Relaxed surfaces of Rh3CuH (P-3m1)

Miller indices refer to the conventional cell with roughly a = 5.4 Å, c = 13.4 Å. A slab's termination, or an adsorbate's site, needn't be the most stable one. Unless it was free, the lattice is the bulk crystal's, which may come from another functional.

A (0001) slab (6 Cu, 6 H and 18 Rh atoms), relaxed in RPBE with the first 15 atoms held:
30
Lattice="5.5108 0 0 -2.7554 4.7725 0 0 0 26.4035" pbc="T T F"
Cu 0 1.582 10.41
Rh 2.755 1.591 10.415
Cu -1.385 3.981 10.41
Cu 1.385 3.981 10.41
Cu 1.37 0.791 12.498
Cu 4.14 0.791 12.498
Rh 0 3.182 12.494
Cu 2.755 3.19 12.498
Rh 0 0 14.66
Rh -1.349 2.403 14.678
Rh 1.349 2.403 14.678
Rh 0 4.739 14.678
H 1.38 0.797 15.738
H 4.13 0.797 15.738
H 2.755 3.178 15.738
H 0 1.586 7.35
H -1.382 3.98 7.35
H 1.382 3.98 7.35
Rh 0 0 8.193
Rh 2.755 0.029 8.263
Rh 1.403 2.372 8.263
Rh 4.108 2.372 8.263
Rh 0 1.604 17.023
Rh 2.755 1.591 17.002
Rh -1.366 3.97 17.023
Rh 1.366 3.97 17.023
Rh 1.375 0.794 19.184
Rh 4.136 0.794 19.184
Rh 0 3.182 19.181
Rh 2.755 3.185 19.184

A (0001) slab with C added as an adsorbate (1 C, 6 Cu, 6 H and 18 Rh atoms), relaxed in RPBE with the first 22 atoms held:
31
Lattice="5.5108 0 0 -2.7554 4.7725 0 0 0 26.4035" pbc="T T F"
H 0 1.586 6.1
H -1.382 3.98 6.1
H 1.382 3.98 6.1
Rh 0 0 6.943
Rh 2.755 0.029 7.013
Rh 1.403 2.372 7.013
Rh 4.108 2.372 7.013
Cu 0 1.582 9.16
Rh 2.755 1.591 9.165
Cu -1.385 3.981 9.16
Cu 1.385 3.981 9.16
Cu 1.37 0.791 11.248
Cu 4.14 0.791 11.248
Rh 0 3.182 11.244
Cu 2.755 3.19 11.248
Rh 0 0 13.41
Rh -1.349 2.403 13.428
Rh 1.349 2.403 13.428
Rh 0 4.739 13.428
H 1.38 0.797 14.488
H 4.13 0.797 14.488
H 2.755 3.178 14.488
Rh 2.756 1.591 15.742
Rh 0.001 1.604 15.795
Rh -1.366 3.971 15.795
Rh 1.367 3.971 15.795
Rh 0.003 3.183 17.905
Rh 1.343 0.776 18.044
Rh 4.172 0.776 18.044
Rh 2.758 3.225 18.044
C 2.758 1.592 19.013

A (0001) slab with C added as an adsorbate (1 C, 6 Cu, 6 H and 18 Rh atoms), relaxed in RPBE with the first 22 atoms held:
31
Lattice="5.5108 0 0 -2.7554 4.7725 0 0 0 26.4035" pbc="T T F"
H 0 1.586 6.1
H -1.382 3.98 6.1
H 1.382 3.98 6.1
Rh 0 0 6.943
Rh 2.755 0.029 7.013
Rh 1.403 2.372 7.013
Rh 4.108 2.372 7.013
Cu 0 1.582 9.16
Rh 2.755 1.591 9.165
Cu -1.385 3.981 9.16
Cu 1.385 3.981 9.16
Cu 1.37 0.791 11.248
Cu 4.14 0.791 11.248
Rh 0 3.182 11.244
Cu 2.755 3.19 11.248
Rh 0 0 13.41
Rh -1.349 2.403 13.428
Rh 1.349 2.403 13.428
Rh 0 4.739 13.428
H 1.38 0.797 14.488
H 4.13 0.797 14.488
H 2.755 3.178 14.488
Rh 0 1.604 15.775
Rh 2.755 1.591 15.754
Rh -1.367 3.971 15.775
Rh 1.367 3.971 15.775
Rh 0 3.182 17.912
Rh 1.43 0.825 18.061
Rh 4.081 0.825 18.061
Rh 2.755 3.122 18.061
C 0 0 18.992
